Relaxed structures: phosphorene on GaTe

In the stack, the two sheets are strained by up to about 3% to share a cell.

The stack (Ga28P52Te28), relaxed in r2SCAN+rVV10:
108
Lattice="8.0666 0 0 2.4886 24.5359 0 0 0 24.6935" pbc="T T F"
Te 4.085 2.335 6.992
Te 8.119 2.335 6.992
Te 2.135 5.84 6.99
Te 6.168 5.841 6.989
Te 4.221 9.346 6.99
Te 8.253 9.347 6.99
Te 2.271 12.85 6.991
Te 6.303 12.85 6.992
Te 4.355 16.356 6.99
Te 8.389 16.356 6.987
Te 2.406 19.86 6.994
Te 6.439 19.859 6.992
Te 4.489 23.366 6.987
Te 8.522 23.367 6.988
Ga 4.022 -0.001 8.26
Ga 8.057 -0.001 8.259
Ga 2.075 3.508 8.262
Ga 6.109 3.508 8.262
Ga 4.156 7.013 8.26
Ga 8.189 7.015 8.259
Ga 2.211 10.515 8.262
Ga 6.243 10.516 8.263
Ga 4.291 14.026 8.261
Ga 8.327 14.026 8.258
Ga 2.344 17.524 8.262
Ga 6.38 17.523 8.261
Ga 4.43 21.036 8.261
Ga 8.46 21.036 8.261
Ga 4.025 0.001 10.686
Ga 8.058 0 10.681
Ga 2.073 3.506 10.689
Ga 6.113 3.508 10.684
Ga 4.164 7.017 10.685
Ga 8.188 7.013 10.684
Ga 2.215 10.514 10.684
Ga 6.24 10.514 10.687
Ga 4.294 14.028 10.687
Ga 8.327 14.024 10.68
Ga 2.351 17.525 10.688
Ga 6.375 17.521 10.686
Ga 4.426 21.033 10.686
Ga 8.466 21.037 10.685
Te 4.09 2.339 11.959
Te 8.117 2.328 11.96
Te 2.133 5.845 11.955
Te 6.172 5.837 11.967
Te 4.219 9.344 11.971
Te 8.254 9.349 11.953
Te 2.266 12.847 11.957
Te 6.309 12.854 11.959
Te 8.39 16.35 11.954
Te 4.356 16.358 11.973
Te 2.402 19.864 11.965
Te 6.441 19.857 11.955
Te 4.486 23.364 11.961
Te 8.527 23.371 11.96
P 5.424 1.455 15.601
P 3.232 1.715 15.619
P 8.101 3.348 15.625
P 5.914 3.601 15.604
P 2.709 5.224 15.615
P 8.586 5.491 15.608
P 5.379 7.124 15.614
P 3.192 7.375 15.606
P 8.058 8.998 15.63
P 5.872 9.267 15.613
P 2.66 10.898 15.606
P 8.536 11.148 15.605
P 5.331 12.777 15.628
P 3.149 13.045 15.625
P 8.011 14.67 15.608
P 5.823 14.922 15.606
P 2.61 16.553 15.612
P 8.489 16.821 15.627
P 5.288 18.442 15.609
P 3.102 18.695 15.619
P 7.963 20.329 15.609
P 5.77 20.592 15.613
P 2.565 22.218 15.603
P 8.444 22.473 15.626
P 5.248 24.107 15.62
P 3.057 24.365 15.604
P 0.055 0.515 17.686
P 5.936 0.767 17.685
P 2.731 2.404 17.698
P 0.546 2.655 17.7
P 5.402 4.29 17.684
P 3.217 4.546 17.696
P 8.077 6.179 17.687
P 5.893 6.428 17.689
P 2.683 8.064 17.688
P 8.564 8.321 17.706
P 5.355 9.954 17.69
P 3.172 10.205 17.684
P 8.031 11.837 17.686
P 5.847 12.094 17.703
P 2.634 13.723 17.7
P 8.516 13.979 17.689
P 5.31 15.615 17.684
P 3.125 15.863 17.689
P 7.984 17.499 17.704
P 5.798 17.756 17.688
P 2.589 19.393 17.694
P 8.47 19.642 17.688
P 5.268 21.272 17.694
P 3.081 21.531 17.683
P 7.936 23.162 17.702
P 5.751 23.415 17.698
